Relaxed point defects in La3In5O12 (Ia-3d)

Each is one defect in a periodic cell, named by the atoms that it adds and removes. Nearby atoms may have rearranged, and its site needn't be the most stable one. Unless it was free, the lattice is the bulk crystal's, which may come from another functional.

One O vacancy (In20La12O47, charge +2), loosely relaxed in r2SCAN:
79
Lattice="6.6848 6.6848 -6.6848 6.6848 6.6848 6.6848 6.6848 -6.6848 -6.6848" pbc="T T T"
O 13.026 0.807 -11.356
In 11.646 0.015 -10.081
O 14.695 2.52 -9.703
O 10.392 1.392 -9.154
In 13.387 3.307 -8.335
O 9.143 4.195 -8.228
O 8.762 -0.29 -7.438
O 7.457 -4.685 -6.991
O 14.144 4.716 -7.033
O 12.739 1.974 -6.852
In 10.076 -1.666 -6.672
In 6.721 -0.004 -6.709
La 16.68 5.009 -6.659
In 19.975 6.71 -6.654
La 10.064 1.641 -6.637
In 10.084 5.056 -6.567
O 7.55 2.053 -6.42
O 11.464 -0.297 -5.88
O 8.661 6.389 -5.946
O 15.342 7.017 -5.863
O 10.819 3.611 -5.377
O 9.252 -2.986 -5.34
O 15.829 2.98 -5.324
La 6.696 -3.33 -5.023
In 6.696 3.34 -5.042
La 13.373 3.564 -5.003
O 7.006 -0.777 -4.704
O 13.016 5.933 -4.687
O 9.703 1.293 -4.154
O 16.973 5.356 -4.13
O 10.34 7.997 -4.138
O 5.32 2.564 -3.709
O 8.048 4.101 -3.703
O 14.722 9.273 -3.635
In 3.397 -3.351 -3.389
La 5.047 0.064 -3.434
La 8.357 6.658 -3.41
La 11.61 -0.079 -3.286
In 8.336 -0.019 -3.345
In 10.042 3.293 -3.339
In 16.667 3.313 -3.328
In 11.688 6.696 -3.307
La 15.035 6.722 -3.326
In 10.004 9.997 -3.334
O 12.114 2.449 -3.13
O 5.382 -2.565 -2.998
O 14.68 4.169 -3.001
O 10.365 5.309 -2.59
O 9.694 -1.338 -2.547
O 2.996 1.268 -2.504
O 6.335 5.849 -2.126
O 6.998 0.82 -2.043
O 13.064 7.487 -2.014
La 6.684 3.321 -1.71
In 13.356 3.286 -1.688
La 13.268 9.992 -1.666
O 9.242 3.018 -1.346
O 4.126 3.67 -1.347
O 10.779 9.701 -1.316
O 4.663 -0.294 -0.788
O 11.289 0.307 -0.783
O 8.693 6.988 -0.8
O 12.596 4.673 -0.364
In 6.673 6.618 -0.208
In 6.673 0.049 -0.027
La 3.355 1.713 0.012
In 9.977 1.671 0.012
La 10.064 5.017 -0.027
In 9.998 8.351 0.027
O 5.91 2.051 0.309
O 7.455 4.707 0.312
O 12.556 11.362 0.316
O 11.394 7.029 0.742
O 10.841 3.009 1.305
In 6.707 3.357 1.675
O 9.733 5.362 2.487
O 5.331 4.107 3.016
In 8.725 6.134 4.081
O 6.824 5.982 4.639

One La vacancy (In20La11O48, charge -3), loosely relaxed in r2SCAN:
79
Lattice="6.6848 6.6848 -6.6848 6.6848 6.6848 6.6848 6.6848 -6.6848 -6.6848" pbc="T T T"
O 12.677 0.95 -11.591
In 11.833 -0.003 -10.03
O 14.703 2.778 -9.752
O 10.376 1.322 -9.268
In 13.374 3.359 -8.355
O 9.229 3.63 -8.024
O 8.724 -0.317 -7.493
O 7.456 -4.637 -7.075
O 12.585 2.021 -7.009
O 14.17 4.674 -6.979
In 10.112 -1.661 -6.758
La 10.043 1.659 -6.701
In 10.026 5.006 -6.711
La 16.73 5.022 -6.678
In 13.377 6.682 -6.68
O 7.486 2.006 -6.398
O 8.699 6.403 -6.127
O 15.409 6.998 -5.886
O 11.347 -0.302 -5.845
O 9.258 -2.955 -5.396
O 15.915 3.052 -5.356
O 10.815 3.662 -5.37
La 6.714 -3.383 -5.008
In 6.689 3.32 -5.024
La 13.354 3.353 -5.005
O 7.011 -0.749 -4.671
O 13.675 0.808 -4.669
O 13.024 5.92 -4.67
O 10.731 8.249 -4.303
O 9.724 1.324 -4.155
O 17.06 5.361 -4.111
O 5.326 2.538 -3.7
O 14.674 9.222 -3.662
O 8.016 3.905 -3.628
La 5.013 -0.001 -3.347
In 8.378 0.001 -3.348
La 11.699 0.001 -3.345
In 10.029 3.343 -3.328
In 16.708 3.35 -3.349
In 11.566 6.685 -3.347
La 15.042 6.683 -3.345
In 16.707 10.017 -3.346
O 5.327 -2.542 -2.994
O 12.05 2.502 -3.045
O 14.676 4.145 -3.032
O 3.016 1.324 -2.598
O 9.723 -1.324 -2.538
O 10.719 5.127 -2.394
O 7.013 0.747 -2.022
O 13.024 7.447 -2.024
O 5.985 5.729 -1.782
La 6.713 3.381 -1.689
In 13.291 3.408 -1.687
La 13.354 10.013 -1.684
O 9.258 2.956 -1.298
O 4.07 3.566 -1.338
O 10.813 9.704 -1.326
O 4.705 -0.355 -0.809
O 11.349 0.3 -0.846
O 8.695 6.964 -0.566
O 12.644 4.675 -0.232
In 13.371 0.019 -0.005
La 3.316 1.659 0.034
La 10.001 5.025 -0.044
In 6.684 6.662 0
In 13.376 6.684 -0.014
In 10.024 8.36 0.015
In 10.11 1.659 0.062
O 5.96 2.007 0.22
O 12.587 11.347 0.316
O 7.455 4.633 0.384
O 11.389 7.037 0.799
O 10.755 3.114 1.33
In 6.6 3.272 1.679
O 9.702 5.358 2.59
O 5.367 4.185 3.04
In 3.345 3.345 3.317
In 8.337 6.684 3.338
O 6.991 5.875 4.662

One La vacancy (In20La11O48, charge -2, atomic moments summing to 0.9 μB), relaxed in r2SCAN:
79
Lattice="6.6848 6.6848 -6.6848 6.6848 6.6848 6.6848 6.6848 -6.6848 -6.6848" pbc="T T T"
O 12.673 0.96 -11.585
In 11.816 -0.001 -10.031
In 10.026 3.33 -10.019
O 14.707 2.766 -9.763
O 10.375 1.322 -9.262
In 13.375 3.351 -8.359
O 9.231 3.639 -8.018
O 8.715 -0.314 -7.491
O 7.453 -4.635 -7.066
O 12.587 2.012 -7.013
O 14.168 4.668 -6.987
In 10.097 -1.656 -6.752
La 10.037 1.667 -6.703
In 10.024 5.009 -6.7
La 16.724 5.013 -6.675
In 13.37 6.669 -6.678
O 7.484 2.012 -6.391
O 8.695 6.414 -6.11
O 15.401 6.995 -5.888
O 11.345 -0.3 -5.85
O 9.26 -2.96 -5.395
O 15.916 3.042 -5.361
O 10.815 3.662 -5.363
La 6.723 -3.355 -5.01
In 6.691 3.33 -5.021
La 13.362 3.352 -5.012
O 7.011 -0.748 -4.677
O 13.68 0.801 -4.67
O 13.02 5.913 -4.668
O 10.735 8.249 -4.309
O 9.722 1.323 -4.151
O 17.06 5.361 -4.116
O 5.336 2.541 -3.692
O 14.681 9.225 -3.661
O 8.022 3.918 -3.617
In 16.712 3.351 -3.361
La 5.015 -0.001 -3.348
In 8.373 -0.001 -3.348
La 11.704 0 -3.345
In 10.038 3.336 -3.326
In 11.575 6.685 -3.347
La 15.039 6.683 -3.346
O 5.335 -2.544 -3.001
O 12.054 2.5 -3.047
O 14.684 4.142 -3.033
O 3.018 1.331 -2.594
O 9.722 -1.324 -2.542
O 10.724 5.127 -2.388
O 7.012 0.745 -2.016
O 13.021 7.454 -2.025
O 5.981 5.721 -1.789
La 6.723 3.354 -1.683
In 13.3 3.404 -1.691
La 13.359 10.014 -1.677
O 9.261 2.96 -1.298
O 4.084 3.581 -1.341
O 10.812 9.703 -1.332
O 4.694 -0.347 -0.805
O 11.347 0.298 -0.841
O 8.691 6.953 -0.584
O 12.633 4.678 -0.243
In 13.367 0.02 -0.012
La 3.309 1.666 0.02
La 9.992 5.021 -0.029
In 6.68 6.66 0.006
In 13.369 6.697 -0.016
In 10.023 8.356 0.005
In 10.096 1.654 0.058
O 5.95 2.003 0.23
O 12.589 11.355 0.32
O 7.451 4.63 0.375
O 11.378 7.029 0.795
O 10.768 3.101 1.332
In 6.609 3.275 1.684
O 9.703 5.352 2.587
O 5.37 4.186 3.04
In 3.353 3.349 3.317
In 8.344 6.684 3.339
O 6.996 5.881 4.663

One In vacancy (In19La12O48, charge -3), loosely relaxed in r2SCAN:
79
Lattice="6.6848 6.6848 -6.6848 6.6848 6.6848 6.6848 6.6848 -6.6848 -6.6848" pbc="T T T"
O 13.043 0.789 -11.372
In 10.027 -3.329 -10.015
In 11.698 -0.002 -10.029
O 14.694 2.567 -9.707
O 10.355 1.343 -9.238
In 13.36 3.309 -8.365
O 9.236 3.655 -8.024
O 8.704 -0.323 -7.459
O 14.22 4.655 -7.099
O 7.476 -4.683 -6.999
O 12.562 2.022 -6.992
In 10.037 -1.665 -6.718
In 13.371 0.013 -6.701
La 10.006 1.659 -6.703
In 10.047 4.991 -6.686
La 16.691 5.021 -6.669
In 6.686 6.67 -6.671
In 13.364 6.652 -6.662
O 7.536 2.026 -6.271
O 11.362 -0.321 -5.899
O 8.691 6.317 -5.93
O 15.389 7.005 -5.911
O 9.176 -2.928 -5.371
O 10.785 3.619 -5.357
O 15.921 3.027 -5.347
La 6.705 -3.361 -5.004
In 6.676 3.373 -5.006
La 13.343 3.438 -4.997
O 13.183 5.731 -4.772
O 6.99 -0.759 -4.676
O 13.684 0.76 -4.677
O 10.216 8.111 -4.297
O 9.722 1.331 -4.102
O 17.038 5.339 -4.134
O 5.352 2.554 -3.663
O 8.01 4.116 -3.664
O 14.706 9.271 -3.71
In 16.712 10.011 -3.356
La 5.01 0.001 -3.344
In 8.356 -0.001 -3.344
La 11.702 -0.004 -3.346
In 10.034 3.365 -3.311
La 8.649 6.684 -3.343
La 14.749 6.684 -3.341
O 5.351 -2.555 -3.024
O 12.035 2.533 -2.998
O 14.707 4.097 -2.976
O 9.721 -1.334 -2.586
O 3.029 1.333 -2.581
O 10.217 5.256 -2.39
O 6.991 0.757 -2.011
O 6.358 5.893 -1.999
O 13.18 7.635 -1.916
In 13.351 3.34 -1.651
La 6.706 3.358 -1.684
La 13.341 9.926 -1.686
O 9.178 2.927 -1.314
O 4.151 3.647 -1.32
O 10.783 9.747 -1.33
O 4.677 -0.345 -0.808
O 11.362 0.318 -0.79
O 8.691 7.05 -0.757
O 12.615 4.669 -0.279
La 10.057 5.029 -0.098
In 10.039 1.661 0.031
In 13.363 6.716 -0.026
In 10.047 8.376 -0.001
La 3.371 1.656 0.098
O 5.93 2.013 0.276
O 7.477 4.68 0.313
O 12.562 11.345 0.306
O 11.362 7.028 0.806
O 10.836 3.034 1.319
In 6.666 3.341 1.649
O 9.714 5.349 2.581
O 5.351 4.146 2.997
In 3.349 3.316 3.309
In 8.357 6.684 3.341
O 7 5.922 4.675

One In vacancy (In19La12O48, charge -2, atomic moments summing to 0.8 μB), relaxed in r2SCAN:
79
Lattice="6.6848 6.6848 -6.6848 6.6848 6.6848 6.6848 6.6848 -6.6848 -6.6848" pbc="T T T"
O 13.05 0.794 -11.365
In 10.026 -3.329 -10.024
In 11.7 -0.002 -10.028
O 14.707 2.566 -9.698
O 10.349 1.335 -9.233
In 13.367 3.319 -8.36
O 9.234 3.661 -8.017
O 8.69 -0.331 -7.46
O 14.199 4.666 -7.065
O 7.478 -4.676 -7.006
O 12.574 2.014 -6.997
In 10.031 -1.669 -6.707
La 10.014 1.659 -6.704
In 10.046 4.997 -6.677
La 16.7 5.021 -6.667
In 6.688 6.68 -6.669
In 13.359 6.673 -6.682
O 7.512 2.015 -6.307
O 11.36 -0.324 -5.903
O 8.696 6.334 -5.923
O 15.377 7.013 -5.912
O 9.197 -2.961 -5.36
O 15.919 3.022 -5.354
O 10.805 3.623 -5.361
La 6.698 -3.365 -5.004
In 6.682 3.362 -5.011
La 13.35 3.389 -5.002
O 13.162 5.776 -4.763
O 6.995 -0.776 -4.668
O 13.684 0.763 -4.679
O 10.236 8.102 -4.26
O 9.718 1.329 -4.116
O 17.033 5.347 -4.139
O 5.352 2.559 -3.667
O 8.022 4.117 -3.675
O 14.7 9.262 -3.69
La 5.009 -0.001 -3.344
In 8.358 -0.002 -3.344
La 11.699 -0.001 -3.343
In 10.04 3.351 -3.329
La 8.592 6.683 -3.342
La 14.816 6.681 -3.345
In 16.709 10.011 -3.348
O 5.352 -2.563 -3.02
O 12.041 2.533 -3.007
O 14.701 4.103 -2.995
O 9.718 -1.331 -2.571
O 3.027 1.335 -2.579
O 10.235 5.265 -2.425
O 6.995 0.772 -2.018
O 6.365 5.889 -2.007
O 13.159 7.59 -1.925
In 13.352 3.349 -1.657
La 6.698 3.363 -1.685
La 13.349 9.98 -1.682
O 9.196 2.959 -1.326
O 4.138 3.653 -1.327
O 10.804 9.743 -1.326
O 4.672 -0.338 -0.81
O 11.361 0.321 -0.784
O 8.695 7.034 -0.763
O 12.595 4.662 -0.28
La 10.046 5.025 -0.055
In 10.033 1.667 0.02
In 6.687 6.687 -0.016
In 13.358 6.692 -0.005
In 10.046 8.37 -0.008
La 3.362 1.659 0.054
O 5.912 2.019 0.277
O 7.478 4.673 0.319
O 12.575 11.352 0.311
O 11.357 7.02 0.808
O 10.823 3.029 1.326
In 6.667 3.332 1.654
O 9.711 5.347 2.579
O 5.357 4.148 3.005
In 3.355 3.332 3.328
In 8.357 6.684 3.342
O 7 5.92 4.677

One interstitial O atom (In20La12O49, charge -2), loosely relaxed in r2SCAN:
81
Lattice="6.6848 6.6848 -6.6848 6.6848 6.6848 6.6848 6.6848 -6.6848 -6.6848" pbc="T T T"
O 13.22 0.506 -11.482
In 10.056 -3.282 -10.048
In 11.721 0.248 -10.019
O 12.13 2.372 -10.005
In 10.117 3.263 -9.935
O 14.759 2.618 -9.683
O 10.084 1.139 -9.029
In 13.211 3.338 -8.449
O 9.065 3.566 -7.957
O 8.589 -0.427 -7.36
O 7.469 -4.702 -7.065
O 14.151 4.664 -7.082
O 12.57 2.019 -6.958
In 10.248 4.985 -6.98
In 6.79 6.574 -6.784
In 10.044 -1.681 -6.684
In 13.359 0.038 -6.727
La 9.941 1.665 -6.657
La 16.744 5.021 -6.7
O 7.404 1.913 -6.285
O 8.828 6.276 -6.105
O 11.362 -0.335 -5.886
O 15.431 6.988 -5.935
O 15.958 3.061 -5.374
O 10.823 3.694 -5.421
O 9.242 -3.011 -5.342
La 6.694 -3.512 -5.063
La 13.362 3.354 -5.092
In 6.681 3.37 -5.029
O 13.716 0.801 -4.708
O 13.063 5.886 -4.713
O 6.884 -0.936 -4.567
O 10.35 8.009 -4.151
O 9.675 1.316 -4.139
O 17.115 5.428 -4.129
O 5.36 2.594 -3.658
O 8.018 4.148 -3.688
O 14.747 9.207 -3.672
In 8.333 -0.058 -3.384
La 11.709 0 -3.373
In 10.027 3.358 -3.411
La 8.364 6.665 -3.373
In 11.704 6.669 -3.396
La 15.045 6.631 -3.315
La 4.977 0.056 -3.248
O 12.033 2.556 -3.072
O 14.711 4.126 -3.044
O 9.75 -1.301 -2.573
O 2.991 1.357 -2.611
O 10.368 5.341 -2.586
O 4.831 -2.101 -2.112
O 7.05 0.823 -2.047
O 6.338 5.94 -2.032
O 13.019 7.42 -1.999
In 13.365 3.335 -1.715
La 6.684 3.386 -1.678
La 13.376 9.937 -1.69
O 9.233 3.028 -1.394
O 4.136 3.667 -1.343
O 10.826 9.694 -1.345
O 11.411 0.323 -0.825
O 8.698 7.018 -0.829
O 4.729 -0.001 -0.649
O 12.536 4.621 -0.347
In 10.042 1.669 -0.083
In 6.75 0.037 -0.02
La 3.328 1.681 0.019
La 10.023 5.004 0.01
In 10.01 8.363 -0.023
In 13.302 6.609 0.052
O 12.583 11.289 0.227
O 6.035 2.099 0.311
O 7.505 4.739 0.309
O 11.319 7.012 0.815
O 10.709 3.054 1.258
In 6.784 3.399 1.684
O 9.719 5.293 2.538
O 5.367 4.11 3.002
In 3.352 3.348 3.344
In 8.381 6.657 3.27
O 7.006 5.86 4.571

One interstitial O atom (In20La12O49, charge -1, atomic moments summing to 0.9 μB), loosely relaxed in r2SCAN:
81
Lattice="6.6848 6.6848 -6.6848 6.6848 6.6848 6.6848 6.6848 -6.6848 -6.6848" pbc="T T T"
O 13.161 0.641 -11.457
In 10.058 -3.269 -10.047
In 11.704 0.279 -10.004
In 10.038 3.276 -9.971
O 12.104 2.545 -9.934
O 14.784 2.578 -9.697
O 10.079 1.181 -9.072
O 11.626 4.582 -8.754
In 13.342 3.302 -8.388
O 9.092 3.59 -7.995
O 8.612 -0.423 -7.38
O 7.489 -4.698 -7.066
O 14.201 4.664 -7.056
O 12.591 2.007 -6.945
In 10.158 4.968 -6.89
In 6.754 6.61 -6.756
In 10.049 -1.693 -6.69
In 13.364 0.015 -6.711
La 9.956 1.639 -6.661
La 16.753 5.021 -6.686
O 7.424 1.926 -6.311
O 8.791 6.302 -6.039
O 11.359 -0.335 -5.89
O 15.414 6.992 -5.929
O 9.253 -3.045 -5.365
O 15.961 3.051 -5.365
O 10.805 3.665 -5.41
La 6.722 -3.469 -5.078
La 13.368 3.34 -5.064
In 6.695 3.365 -5.04
O 13.723 0.778 -4.692
O 13.038 5.871 -4.735
O 6.904 -0.922 -4.588
O 10.364 8.001 -4.165
O 9.678 1.312 -4.14
O 17.117 5.442 -4.121
O 5.36 2.591 -3.68
O 8.013 4.148 -3.684
O 14.697 9.206 -3.69
In 8.341 -0.055 -3.373
La 11.71 -0.005 -3.366
In 10.023 3.346 -3.396
La 8.362 6.671 -3.371
In 11.703 6.655 -3.392
La 4.99 0.119 -3.341
La 15.033 6.628 -3.337
O 12.035 2.551 -3.069
O 14.709 4.13 -3.046
O 9.745 -1.319 -2.575
O 3.003 1.368 -2.598
O 10.355 5.338 -2.58
O 7.034 0.817 -2.05
O 6.337 5.97 -2.042
O 13.024 7.418 -2.01
In 13.369 3.331 -1.715
La 6.685 3.382 -1.695
La 13.36 9.95 -1.697
O 9.224 3.022 -1.389
O 4.15 3.658 -1.346
O 10.832 9.694 -1.342
O 4.714 -0.148 -0.767
O 11.398 0.33 -0.82
O 8.7 7.006 -0.815
O 12.545 4.621 -0.345
In 10.031 1.669 -0.069
In 6.746 0.008 -0.037
La 3.344 1.667 0.003
La 10.023 4.997 -0.004
In 13.321 6.617 0.026
In 10.013 8.361 -0.022
O 12.594 11.314 0.245
O 5.952 2.031 0.287
O 7.481 4.696 0.299
O 11.333 7.007 0.798
O 10.704 3.055 1.271
In 6.718 3.35 1.651
O 9.756 5.31 2.577
O 5.363 4.115 2.994
In 3.367 3.336 3.335
In 8.384 6.661 3.308
O 7.009 5.866 4.606

One interstitial La atom (In20La13O48, charge +3), loosely relaxed in r2SCAN:
81
Lattice="6.6848 6.6848 -6.6848 6.6848 6.6848 6.6848 6.6848 -6.6848 -6.6848" pbc="T T T"
O 12.838 0.113 -11.226
O 14.599 2.454 -9.899
In 11.615 -1.145 -9.831
La 12.217 1.75 -9.667
O 10.452 0.595 -9.016
In 13.914 3.855 -8.451
O 9.441 3.586 -8.112
O 8.564 -0.371 -7.371
O 12.851 2.181 -7.348
O 7.332 -4.661 -6.849
In 10.112 -1.577 -6.785
O 14.206 4.867 -6.773
In 13.457 0.097 -6.709
In 10.128 4.988 -6.74
La 16.689 5.04 -6.673
In 19.991 6.634 -6.662
La 9.919 1.63 -6.646
O 7.524 2.089 -6.42
O 11.419 -0.216 -5.958
O 8.705 6.307 -5.992
O 15.354 7.162 -5.814
O 9.347 -2.962 -5.466
O 15.776 2.882 -5.43
O 10.794 3.599 -5.38
La 6.922 -2.864 -5.158
La 13.31 3.38 -5.076
In 6.706 3.35 -5.043
O 6.984 -0.553 -4.691
O 13.643 0.834 -4.692
O 13.008 5.927 -4.649
O 16.739 5.165 -4.331
O 10.329 7.981 -4.2
O 9.743 1.278 -4.104
O 5.317 2.737 -3.658
O 14.692 9.353 -3.676
O 8.056 4.028 -3.645
La 8.427 6.513 -3.46
La 11.74 0.036 -3.412
In 16.504 3.204 -3.448
La 5.029 0.14 -3.333
In 8.337 0.099 -3.285
In 10.073 3.303 -3.326
In 11.686 6.707 -3.322
La 15.021 6.656 -3.335
O 5.528 -2.447 -3.025
O 12.023 2.487 -3.035
O 14.593 4.073 -3.001
O 10.38 5.311 -2.579
O 9.066 -1.662 -2.505
O 2.981 1.358 -2.461
O 6.994 0.878 -1.961
O 6.533 5.959 -1.989
O 13.01 7.584 -2.04
La 13.289 10.057 -1.694
La 6.836 3.303 -1.597
In 13.28 3.283 -1.65
O 4.235 4.017 -1.636
O 10.759 9.749 -1.413
O 9.35 3.036 -1.248
O 8.778 6.961 -0.877
O 4.701 -0.262 -0.794
O 11.29 0.292 -0.85
O 12.507 4.732 -0.374
La 10.029 5.09 -0.078
In 13.305 6.807 -0.056
In 10.034 8.373 -0.089
La 3.279 1.634 0.02
In 6.666 0.143 0.1
In 10.12 1.699 0.124
O 5.787 2.126 0.326
O 12.536 11.286 0.254
O 7.521 4.716 0.358
O 11.381 7.108 0.788
O 10.986 2.864 1.637
In 6.618 3.436 1.677
O 9.727 5.58 2.46
O 5.253 4.222 3.006
In 9.838 3.693 3.231
In 3.331 3.266 3.258
In 8.309 6.785 3.339
O 7.015 5.906 4.655

One interstitial La atom (In20La13O48, charge +4, atomic moments summing to 0.9 μB), loosely relaxed in r2SCAN:
81
Lattice="6.6848 6.6848 -6.6848 6.6848 6.6848 6.6848 6.6848 -6.6848 -6.6848" pbc="T T T"
O 12.828 0.07 -11.233
In 11.749 -1.388 -9.958
O 14.485 2.381 -9.893
La 12.126 1.595 -9.611
O 10.335 0.486 -8.784
In 13.846 3.799 -8.441
O 9.453 3.579 -8.093
O 8.667 -0.345 -7.466
O 12.766 2.163 -7.327
O 7.337 -4.664 -6.869
In 10.193 -1.584 -6.768
O 14.176 4.853 -6.792
In 13.447 0.094 -6.689
In 10.12 5.015 -6.747
La 16.673 5.032 -6.681
La 9.976 1.691 -6.546
O 7.564 2.042 -6.423
O 8.709 6.331 -5.988
O 11.426 -0.209 -5.893
O 15.338 7.154 -5.883
O 9.328 -2.937 -5.458
O 15.779 2.924 -5.43
O 10.793 3.658 -5.347
La 6.9 -2.926 -5.136
In 6.817 3.364 -5.085
La 13.295 3.394 -5.071
O 7.02 -0.581 -4.749
O 13.658 0.859 -4.687
O 12.984 5.954 -4.677
O 16.718 5.24 -4.317
O 10.31 8.006 -4.201
O 9.743 1.294 -4.059
O 5.345 3.057 -3.68
O 14.716 9.348 -3.689
O 8.082 4.052 -3.622
La 8.423 6.541 -3.455
La 14.985 6.682 -3.451
La 11.764 0.041 -3.386
La 5.032 0.1 -3.355
In 16.439 3.245 -3.435
In 8.344 0.062 -3.305
In 10.088 3.33 -3.288
In 11.673 6.731 -3.334
O 5.49 -2.491 -3.034
O 12.023 2.495 -3.025
O 14.552 4.115 -3.013
O 10.385 5.344 -2.551
O 9.001 -1.715 -2.508
O 3.03 1.365 -2.523
O 6.972 0.891 -2.026
O 6.466 6.023 -1.993
O 13.022 7.57 -2.043
La 13.296 10.056 -1.711
La 6.877 3.284 -1.564
In 13.276 3.298 -1.643
O 4.207 3.94 -1.594
O 10.754 9.743 -1.423
O 9.369 3.054 -1.216
O 11.299 0.275 -0.855
O 8.766 6.977 -0.852
O 4.691 -0.252 -0.836
O 12.533 4.76 -0.363
La 10.025 5.115 -0.077
In 13.306 6.808 -0.076
In 10.03 8.389 -0.076
La 3.289 1.67 -0.007
In 13.321 13.312 0.01
In 6.648 0.132 0.052
In 10.142 1.688 0.122
O 12.573 11.274 0.231
O 5.804 2.118 0.33
O 7.513 4.722 0.353
O 11.402 7.159 0.818
O 11 2.766 1.692
In 6.625 3.438 1.683
O 9.74 5.565 2.441
O 5.257 4.216 3.012
In 9.864 3.696 3.249
In 3.319 3.276 3.255
In 8.328 6.786 3.322
O 7.048 5.903 4.644

One interstitial In atom (In21La12O48, charge +3), loosely relaxed in r2SCAN:
81
Lattice="6.6848 6.6848 -6.6848 6.6848 6.6848 6.6848 6.6848 -6.6848 -6.6848" pbc="T T T"
O 13.003 0.917 -11.319
In 11.804 -0.622 -10.611
O 14.646 2.434 -9.672
O 10.529 1.211 -9.518
In 12.542 1.676 -9.21
In 13.938 3.97 -8.465
O 9.321 3.593 -8.067
O 8.697 -0.266 -7.448
O 12.851 2.147 -7.197
O 7.464 -4.647 -7.024
In 10.076 -1.639 -6.747
O 14.187 4.843 -6.724
In 10.081 4.995 -6.742
La 9.963 1.677 -6.631
La 16.643 5.018 -6.625
O 7.47 2.079 -6.383
O 11.403 -0.236 -5.989
O 8.705 6.331 -5.94
O 15.411 7.112 -5.837
O 9.274 -2.974 -5.37
O 15.857 2.927 -5.39
O 10.78 3.62 -5.363
La 6.755 -3.211 -5.153
In 6.686 3.28 -4.968
La 13.352 3.354 -5.03
O 6.942 -0.741 -4.661
O 13.669 0.734 -4.62
O 13.058 5.947 -4.616
O 16.745 5.196 -4.168
O 9.719 1.273 -4.134
O 10.358 8.002 -4.129
O 5.306 2.543 -3.645
O 7.997 4.095 -3.609
O 14.637 9.311 -3.648
La 11.728 0.027 -3.376
La 4.972 0.074 -3.353
In 8.303 0.071 -3.351
La 8.489 6.564 -3.419
In 10.039 9.979 -3.372
In 10.031 3.317 -3.331
In 11.729 6.706 -3.287
La 15.05 6.687 -3.33
O 5.51 -2.852 -2.967
O 12.001 2.484 -3.028
O 14.637 4.094 -3.038
O 10.395 5.321 -2.568
O 2.976 1.272 -2.502
O 9.114 -1.615 -2.438
O 6.301 6.208 -2.18
O 6.981 0.812 -1.971
O 13.047 7.558 -1.979
In 13.31 3.336 -1.708
La 13.391 10.015 -1.705
La 6.686 3.28 -1.64
O 4.133 3.676 -1.39
O 9.244 3.005 -1.338
O 10.852 9.785 -1.318
O 8.728 6.955 -0.853
O 4.728 -0.324 -0.801
O 11.337 0.251 -0.836
O 12.587 4.718 -0.374
In 10.03 8.35 -0.066
In 13.393 0.06 -0.025
La 3.345 1.679 -0.009
In 10.088 1.686 -0.01
La 10.052 5.016 -0.031
In 6.763 6.723 0.019
In 13.351 6.721 -0.011
In 6.679 0.134 0.113
O 7.437 4.697 0.266
O 5.838 2.083 0.36
O 11.358 7.032 0.776
O 12.462 11.648 0.893
O 10.873 3.082 1.292
In 6.636 3.44 1.676
O 9.754 5.341 2.579
O 5.281 4.224 3.023
In 9.999 3.317 3.257
In 9.908 9.906 3.341
In 8.348 6.602 3.379
O 6.999 5.818 4.732

One interstitial In atom (In21La12O48, charge +1), loosely relaxed in r2SCAN:
81
Lattice="6.6848 6.6848 -6.6848 6.6848 6.6848 6.6848 6.6848 -6.6848 -6.6848" pbc="T T T"
O 12.811 0.017 -11.205
In 11.902 1.702 -10.308
O 14.773 2.655 -9.777
In 11.592 -1.061 -9.673
O 10.464 0.679 -9.131
In 13.308 3.378 -8.444
O 9.348 3.669 -8.045
O 8.623 -0.318 -7.44
O 14.128 4.69 -7.073
O 12.604 2.026 -7.01
O 7.352 -4.638 -6.798
In 10.062 -1.589 -6.745
La 10.057 1.664 -6.687
In 10.042 5.047 -6.673
La 16.66 4.997 -6.744
In 19.997 6.644 -6.639
O 7.531 2.089 -6.407
O 11.398 -0.301 -5.899
O 8.68 6.39 -5.901
O 15.325 7.043 -5.91
O 9.348 -2.958 -5.413
O 15.79 2.902 -5.423
O 10.824 3.679 -5.374
La 6.961 -2.875 -5.051
In 6.702 3.387 -5.044
La 13.33 3.356 -5.048
O 7.078 -0.565 -4.717
O 13.647 0.825 -4.655
O 13.028 5.884 -4.707
O 16.823 5.174 -4.324
O 9.745 1.362 -4.168
O 10.344 8.017 -4.175
O 5.332 2.691 -3.668
O 8.051 4.108 -3.679
O 14.836 9.286 -3.645
La 5.031 0.188 -3.369
In 16.539 3.233 -3.444
In 10.057 3.358 -3.37
In 11.694 6.691 -3.382
La 15.036 6.657 -3.374
La 11.696 0.004 -3.346
In 8.403 0.096 -3.301
La 8.343 6.66 -3.333
O 5.375 -2.121 -3.036
O 12.019 2.531 -3
O 14.613 4.089 -2.974
O 9.719 -1.308 -2.603
O 10.35 5.368 -2.571
O 2.968 1.392 -2.438
O 13.046 7.538 -2.092
O 7.027 0.848 -1.994
O 6.585 5.763 -1.878
La 13.377 10.05 -1.677
La 6.842 3.298 -1.614
In 13.3 3.295 -1.608
O 4.203 3.996 -1.594
O 10.839 9.719 -1.364
O 9.299 3.043 -1.334
O 4.634 -0.232 -0.764
O 11.333 0.324 -0.781
O 8.722 6.986 -0.824
O 12.554 4.743 -0.328
In 13.35 6.809 -0.071
In 10.027 8.363 -0.076
In 6.649 -0.001 -0.015
In 10.006 1.67 0.006
La 10.045 5.065 -0.045
In 6.74 6.697 0.047
La 3.305 1.671 0.055
O 12.549 11.292 0.224
O 5.852 2.061 0.317
O 7.577 4.655 0.399
O 11.395 7.081 0.752
O 10.826 2.932 1.441
In 6.74 3.308 1.693
O 9.678 5.596 2.445
O 5.4 4.132 3.015
In 3.409 3.348 3.326
In 9.97 3.736 3.32
In 8.309 6.799 3.376
O 7.029 5.929 4.706
